Relaxed structures: Pm-3m YAg(110) on Fm-3m Co2FeAl(110)

4 cells of YAg(110) on 3 of Co2FeAl(110), with [001] along [1-1-2]; the film is strained by −4.3% and −4.3% in the plane and +4.0% along its normal. The learned potential PET-MAD placed the film on the substrate, for up to three pairs of terminations. DFT then relaxed up to 6 Å on each side of the interface, with the rest of the substrate held and the rest of the film rigid, and the same atoms of each slab alone.

The strained slab of Pm-3m YAg(110) alone (20 Ag and 20 Y atoms), relaxed in r2SCAN+rVV10:
40
Lattice="3.9907 5.6437 0 -7.9814 5.6437 0 0 0 24" pbc="T T F"
Y -1.973 4.104 6.605
Y -5.954 6.919 6.6
Y 0.032 6.919 6.599
Y -3.968 9.747 6.606
Ag -0.966 1.285 7.037
Ag -4.965 4.094 7.037
Ag 1.02 4.094 7.037
Ag -2.961 6.928 7.037
Ag -2.975 2.675 9.154
Ag -6.946 5.526 9.155
Ag -0.96 5.526 9.154
Ag -4.971 8.318 9.155
Y 0.019 2.696 9.47
Y -3.954 5.505 9.466
Y 2.031 5.505 9.466
Y -1.976 8.339 9.469
Ag -0.97 1.277 11.992
Ag -4.961 4.099 11.992
Y -1.968 4.099 11.992
Ag 1.025 4.099 11.992
Y -5.958 6.921 11.992
Ag -2.965 6.921 11.992
Y 0.028 6.921 11.992
Y -3.963 9.743 11.992
Y 0.026 2.688 14.595
Y -3.965 5.51 14.595
Y 2.022 5.51 14.595
Y -1.969 8.332 14.595
Ag -2.967 2.69 14.819
Ag -6.958 5.512 14.819
Ag -0.972 5.512 14.819
Ag -4.963 8.334 14.819
Ag -0.971 1.278 17.019
Ag -4.962 4.1 17.019
Ag 1.024 4.1 17.019
Ag -2.966 6.922 17.019
Y -1.969 4.1 17.404
Y -5.96 6.922 17.404
Y 0.026 6.922 17.404
Y -3.965 9.744 17.404
